Relaxed surfaces of AsPr3Se2 (P-3m1)

Miller indices refer to the conventional cell with roughly a = 4.3 Å, c = 10.5 Å. A slab's termination, or an adsorbate's site, needn't be the most stable one. Unless it was free, the lattice is the bulk crystal's, which may come from another functional.

A (01-12) slab (5 As, 15 Pr and 10 Se atoms), relaxed in r2SCAN:
30
Lattice="4.2788 0 0 0 12.8377 0 0 0 27.7396" pbc="T T F"
Se 2.139 6.413 7.615
Se 2.139 2.187 7.705
As 2.139 10.696 7.73
Pr 0 4.334 8.027
Pr 0 8.61 7.987
Pr 0 12.767 7.952
Pr 2.139 6.427 10.722
As 0 0.007 10.841
Pr 2.139 10.747 10.786
Pr 2.139 2.107 10.853
Se 0 4.297 10.909
Se 0 8.565 10.9
Pr 0 0.058 13.814
Se 2.139 6.428 13.84
As 2.139 2.139 13.87
Pr 0 4.221 13.926
Pr 0 8.558 13.87
Se 2.139 10.688 13.899
Se 0 8.551 16.84
Se 0 12.82 16.831
Pr 2.139 2.171 16.887
As 0 4.271 16.898
Pr 2.139 6.369 16.954
Pr 2.139 10.689 17.018
Pr 0 12.782 19.712
Pr 0 4.35 19.788
Pr 0 8.506 19.753
Se 2.139 2.091 20.034
As 2.139 6.42 20.009
Se 2.139 10.703 20.124

A (01-13) slab (5 As, 15 Pr and 10 Se atoms), relaxed in r2SCAN with the first 12 atoms held:
30
Lattice="4.2788 0 0 -2.1394 15.2794 0 0 0 27.792" pbc="T T F"
Pr 2.139 2.052 11.635
As 0 0 12.01
Pr 0 13.228 12.385
Se 2.139 11.078 12.864
Pr 0 8.988 13.281
Se 2.139 6.897 13.698
Pr 0 4.748 14.177
As 2.139 2.696 14.552
Pr 0 0.644 14.928
Se 0 13.774 15.407
Pr 2.139 11.684 15.823
Se 0 9.593 16.24
Se 2.139 5.49 7.861
Pr 0 3.614 8.359
Se 2.139 1.451 8.515
Pr 2.139 14.619 9.214
As 0 12.556 9.384
Pr 2.139 10.605 10.006
Se 0 8.436 10.265
Pr 2.139 6.365 10.676
Se 0 4.228 11.166
Pr 2.139 7.442 16.677
As 0 5.368 17.113
Pr 2.139 3.28 17.411
Se 0 1.163 18.07
Pr 0 14.318 18.189
Se 2.139 12.346 18.912
Pr 0 10.172 19.044
As 2.139 8.169 19.69
Pr 0 6.221 19.852
